Relaxed point defects in TaInIrLi (F-43m)

Each is one defect in a periodic cell, named by the atoms that it adds and removes. Nearby atoms may have rearranged, and its site needn't be the most stable one. Unless it was free, the lattice is the bulk crystal's, which may come from another functional.

One Li vacancy (In27Ir27Li26Ta27, charge -1), relaxed in r2SCAN:
107
Lattice="-9.4761 0 9.4761 0 9.4761 9.4761 -9.4761 9.4761 0" pbc="T T T"
Li -1.579 1.582 1.58
Li -4.736 4.74 1.575
Li -7.894 7.897 1.579
Ta -3.16 0.01 3.159
Ta -6.318 3.17 3.157
In -3.157 3.161 3.158
Ta -9.479 6.328 3.158
In -6.316 6.32 3.158
In -9.475 9.478 3.159
Li -4.736 1.578 4.737
Li -7.898 4.74 4.737
Ir -4.735 4.731 4.739
Li -1.575 4.74 4.737
Li -11.064 7.889 4.742
Ir -7.894 7.889 4.741
Li -4.736 7.902 4.737
Ir -11.053 11.049 4.74
Li -7.886 11.067 4.741
Ta -6.316 0.009 6.314
Ta -9.479 3.171 6.315
In -6.317 3.16 6.318
Ta -3.158 3.17 6.316
In -9.478 6.323 6.322
Ta -6.318 6.329 6.316
In -3.157 6.32 6.317
In -12.63 9.475 6.321
Ta -9.477 9.487 6.319
In -6.32 9.482 6.321
In -9.471 12.633 6.32
Li -7.894 1.582 7.894
Li -11.063 4.742 7.886
Ir -7.894 4.731 7.898
Li -4.737 4.74 7.898
Li -14.208 7.889 7.886
Ir -11.056 7.886 7.893
Li -7.896 7.899 7.897
Ir -4.737 7.889 7.898
Li -1.579 7.897 7.895
Ir -14.21 11.048 7.897
Li -11.054 11.056 7.896
Ir -7.89 11.052 7.894
Li -4.74 11.067 7.886
Ir -11.053 14.204 7.897
Li -7.886 14.211 7.886
Ta -9.477 0.013 9.475
Ta -12.636 3.172 9.473
In -9.475 3.159 9.476
Ta -6.316 3.172 9.477
Ta -15.791 6.328 9.471
In -12.629 6.323 9.472
Ta -9.476 6.33 9.475
In -6.321 6.324 9.479
Ta -3.16 6.328 9.477
In -15.792 9.478 9.476
Ta -12.632 9.487 9.474
In -9.474 9.476 9.476
Ta -6.32 9.487 9.476
In -3.157 9.478 9.476
In -12.63 12.633 9.479
Ta -9.476 12.641 9.474
In -6.319 12.633 9.472
In -9.475 15.794 9.476
Ir -14.213 14.208 11.035
Ir -11.051 4.732 11.056
Li -7.886 4.742 11.064
Ir -14.209 7.889 11.056
Li -11.052 7.899 11.053
Ir -7.889 7.886 11.061
Li -4.741 7.889 11.064
Ir -4.736 11.048 11.057
Ir -17.361 11.056 11.066
Li -14.209 11.066 11.063
Ir -11.056 11.052 11.059
Li -7.896 11.056 11.054
Li -11.064 14.21 11.064
Ir -7.893 14.204 11.057
Ir -11.062 17.355 11.066
Ta -9.474 3.172 12.634
Ta -12.634 6.33 12.632
In -9.471 6.324 12.63
Ta -15.792 9.491 12.634
In -12.629 9.482 12.631
Ta -9.475 9.487 12.63
In -6.32 9.475 12.631
In -9.479 12.633 12.632
In -15.76 12.67 12.668
Ta -12.676 12.685 12.675
Ta -15.753 15.762 12.676
In -12.667 15.763 12.668
Ir -11.052 7.889 14.213
Li -7.886 7.889 14.208
Ir -14.212 11.03 14.216
Ir -7.893 11.048 14.214
Li -11.063 11.066 14.209
Ir -17.391 14.207 14.214
Ir -11.033 14.208 14.216
Ir -14.211 17.388 14.215
Ta -9.473 6.328 15.79
Ta -12.635 9.491 15.79
In -9.475 9.478 15.793
Ta -15.752 12.687 15.751
In -12.666 12.67 15.76
In -15.76 15.763 15.761
Ta -12.677 15.763 15.752
Ir -11.061 11.056 17.365
Ir -14.21 14.207 17.393
Ir -17.361 17.356 17.365
